Relaxed structures: Fm-3m Al(111) on R-3m Ba3V2O8(0001)

4 cells of Al(111) on 1 of Ba3V2O8(0001), with [1-10] along [1-210]; the film is strained by +2.2% and +2.2% in the plane and −1.6% along its normal. The learned potential PET-MAD placed the film on the substrate, for up to three pairs of terminations. DFT then relaxed up to 6 Å on each side of the interface, with the rest of the substrate held and the rest of the film rigid, and the same atoms of each slab alone.

The interface (Al24Ba9O24V6), relaxed in r2SCAN+rVV10:
63
Lattice="5.7508 0 0 -2.8754 4.9803 0 0 0 48" pbc="T T F"
Ba -2.87 4.979 7.127
O 2.853 0.064 7.575
O 4.268 2.442 7.585
O 1.503 2.477 7.589
V 2.876 1.658 8.176
O 2.874 4.974 9.593
Ba 0.001 3.327 9.666
O 2.877 1.642 9.888
V 0 0 11.303
O 0 1.615 11.87
O -1.476 4.173 11.87
O 1.476 4.173 11.87
Ba 2.875 1.66 12.444
Ba 0 3.32 14.076
O 1.399 0.808 14.65
O 4.352 0.808 14.65
O 2.875 3.365 14.65
V 0 0 15.233
O 0 3.32 16.678
Ba 2.875 1.66 16.808
O 0 0 16.937
V 0 3.32 18.382
O -1.399 2.512 18.965
O 1.399 2.512 18.965
O 0 4.936 18.965
Ba 0 0 19.54
Ba 2.875 1.66 21.171
O 0 1.705 21.745
O -1.399 4.128 21.745
O 1.399 4.128 21.745
V 0 3.32 22.316
Ba 5.66 0.053 23.89
O 3.259 1.439 24.001
O 0.052 3.29 23.998
V 2.771 1.721 25.624
O 1.265 1.022 25.91
O 2.624 3.375 25.909
Ba -0.063 3.358 26.566
O 3.872 1.086 26.882
Al 3.833 1.109 28.777
Al 0.913 1.161 29.508
Al 2.33 3.614 29.508
Al -0.605 3.674 29.731
Al 2.284 0.385 31.848
Al 5.123 0.367 31.779
Al 0.85 2.834 31.837
Al 3.689 2.817 31.849
Al -0.602 2.013 34.119
Al 2.273 2.013 34.119
Al -2.04 4.503 34.119
Al 0.835 4.503 34.119
Al 0.835 1.183 36.379
Al 3.711 1.183 36.379
Al -0.602 3.673 36.379
Al 2.273 3.673 36.379
Al 2.275 0.35 38.635
Al 5.15 0.35 38.635
Al 0.837 2.84 38.635
Al 3.712 2.84 38.635
Al -0.605 2.006 40.922
Al 2.271 2.006 40.922
Al -2.043 4.496 40.922
Al 0.833 4.496 40.922

The strained slab of Fm-3m Al(111) alone (Al24), relaxed in r2SCAN+rVV10:
24
Lattice="5.7508 0 0 -2.8754 4.9803 0 0 0 25.6" pbc="T T F"
Al 0.859 1.172 7.091
Al 3.735 1.172 7.091
Al -0.579 3.662 7.091
Al 2.297 3.662 7.091
Al 2.29 0.346 9.388
Al 5.165 0.346 9.388
Al 0.852 2.836 9.388
Al 3.728 2.836 9.388
Al -0.586 2.006 11.67
Al 2.289 2.006 11.67
Al -2.024 4.496 11.67
Al 0.851 4.496 11.67
Al 0.851 1.176 13.93
Al 3.727 1.176 13.93
Al -0.586 3.666 13.93
Al 2.289 3.666 13.93
Al 2.29 0.343 16.186
Al 5.166 0.343 16.186
Al 0.853 2.833 16.186
Al 3.728 2.833 16.186
Al -0.589 1.999 18.474
Al 2.286 1.999 18.474
Al -2.027 4.49 18.474
Al 0.849 4.49 18.474
